Relaxed surfaces of GaMo4S8 (F-43m)

Miller indices refer to the conventional cell with roughly a = 9.8 Å. A slab's termination, or an adsorbate's site, needn't be the most stable one. Unless it was free, the lattice is the bulk crystal's, which may come from another functional.

A (100) slab (2 Ga, 8 Mo and 16 S atoms, net moment 1.4 μB), relaxed in RPBE:
26
Lattice="7.0136 0 0 -0.011 7.0136 0 0 0 22.2301" pbc="T T F"
S 1.686 3.476 7.286
S 5.262 3.48 7.287
S 1.946 6.984 7.311
S 4.991 6.987 7.312
Mo 3.476 1.997 7.803
Mo 3.472 4.959 7.803
Ga 6.975 6.988 8.546
Mo 2.006 3.48 9.654
Mo 4.942 3.481 9.655
S 6.982 1.881 9.964
S 6.979 5.08 9.964
S 3.475 1.666 10.064
S 3.472 5.296 10.063
S 1.777 6.989 12.166
S 5.16 6.986 12.167
S 1.567 3.482 12.266
S 5.381 3.48 12.266
Mo 6.985 1.442 12.576
Mo 6.977 5.52 12.575
Ga 3.474 3.481 13.684
Mo 1.445 6.988 14.427
Mo 5.497 6.987 14.427
S 3.48 1.496 14.919
S 6.988 1.762 14.944
S 6.979 5.2 14.943
S 3.471 5.465 14.918

A (100) slab with H added as an adsorbate (2 Ga, 1 H, 8 Mo and 16 S atoms, net moment 0.7 μB), relaxed in RPBE with the first 13 atoms held:
27
Lattice="7.0136 0 0 -0.011 7.0136 0 0 0 22.2301" pbc="T T F"
S 1.686 3.476 6.036
S 5.262 3.48 6.037
S 1.946 6.984 6.061
S 4.991 6.987 6.062
Mo 3.476 1.997 6.553
Mo 3.472 4.959 6.553
Ga 6.975 6.988 7.296
Mo 2.006 3.48 8.404
Mo 4.942 3.481 8.405
S 6.982 1.881 8.714
S 6.979 5.08 8.714
S 3.475 1.666 8.814
S 3.472 5.296 8.813
S 1.548 3.481 11
S 5.4 3.478 11.001
S 1.804 6.996 10.971
S 5.133 6.992 10.972
Mo 6.985 1.426 11.32
Mo 6.977 5.562 11.352
Ga 3.474 3.285 12.286
Mo 1.384 0.04 13.246
Mo 5.576 0.039 13.247
S 3.47 5.437 13.508
S 6.986 1.883 13.675
S 6.977 5.225 13.745
S 3.479 1.523 13.755
H 3.469 4.917 14.764
